Relaxed crystal structures

TlGe3SbTe5 (R3m), relaxed in HSEsol:
{"group": "R3m", "cell": {"a": 4.225, "c": 55.795}, "sites": [["Tl", "3a", 0, 0, 0], ["Ge", "3a", 0, 0, 0.1942], ["Ge", "3a", 0, 0, 0.4028], ["Ge", "3a", 0, 0, 0.7982], ["Sb", "3a", 0, 0, 0.5946], ["Te", "3a", 0, 0, 0.1063], ["Te", "3a", 0, 0, 0.2944], ["Te", "3a", 0, 0, 0.502], ["Te", "3a", 0, 0, 0.7111], ["Te", "3a", 0, 0, 0.8967]]}

GeTe (R-3m), relaxed in HSEsol:
{"group": "R-3m", "cell": {"a": 3.982, "c": 25.113}, "sites": [["Ge", "6c", 0, 0, 0.3694], ["Te", "6c", 0, 0, 0.0942]]}

Tl2Te3 (C2/c), relaxed in HSEsol:
{"group": "C2/c", "cell": {"a": 13.154, "b": 6.496, "c": 7.903, "beta": 106.55}, "sites": [["Tl", "8f", 0.1066, 0.6561, 0.4486], ["Te", "4e", 0, 0.136, 0.25], ["Te", "8f", 0.182, 0.1444, 0.5776]]}

GeTe (P213), relaxed in HSEsol:
{"group": "P2_13", "cell": {"a": 5.923}, "sites": [["Ge", "4a", 0.0064, 0.0064, 0.0064], ["Te", "4a", 0.5003, 0.5003, 0.5003]]}

Tl2GeTe3 (C2/m), relaxed in HSEsol:
{"group": "C2/m", "cell": {"a": 13.461, "b": 7.187, "c": 10.003, "beta": 122.23}, "sites": [["Tl", "4i", 0.2034, 0, 0.8398], ["Tl", "4i", 0.6147, 0, 0.4006], ["Ge", "4i", 0.1189, 0, 0.1924], ["Te", "4i", 0.3253, 0, 0.2437], ["Te", "4i", 0.0953, 0, 0.4269], ["Te", "4g", 0, 0.2694, 0]]}

Tl3SbTe3 (R3m), relaxed in HSEsol:
{"group": "R3m", "cell": {"a": 10.958, "c": 7.05}, "sites": [["Sb", "3a", 0, 0, 0], ["Te", "9b", 0.1297, 0.8703, 0.8208], ["Tl", "9b", 0.1431, 0.8569, 0.3489]]}

GeTe2 (Pna21), relaxed in HSEsol:
{"group": "Pna2_1", "cell": {"a": 6.9, "b": 8.487, "c": 6.713}, "sites": [["Ge", "4a", 0.0749, 0.1245, 0.375], ["Te", "4a", 0.0762, 0.1369, -0.0111], ["Te", "4a", 0.0776, 0.6222, 1.0166]]}

GeTe (Pnma), relaxed in HSEsol:
{"group": "Pnma", "cell": {"a": 11.869, "b": 4.149, "c": 4.245}, "sites": [["Ge", "4c", 0.1331, 0.25, 0.2049], ["Te", "4c", 0.8733, 0.25, 0.2434]]}

TlGe2Te3 (C2/m), relaxed in HSEsol:
{"group": "C2/m", "cell": {"a": 7.24, "b": 12.665, "c": 8.81, "beta": 105.85}, "sites": [["Tl", "4h", 0, 0.1668, 0.5], ["Ge", "4g", 0, 0.3294, 0], ["Ge", "4i", 0.0439, 0, 0.1405], ["Te", "4i", 0.7328, 0, 0.2272], ["Te", "8j", 0.2391, 0.1718, 0.2119]]}
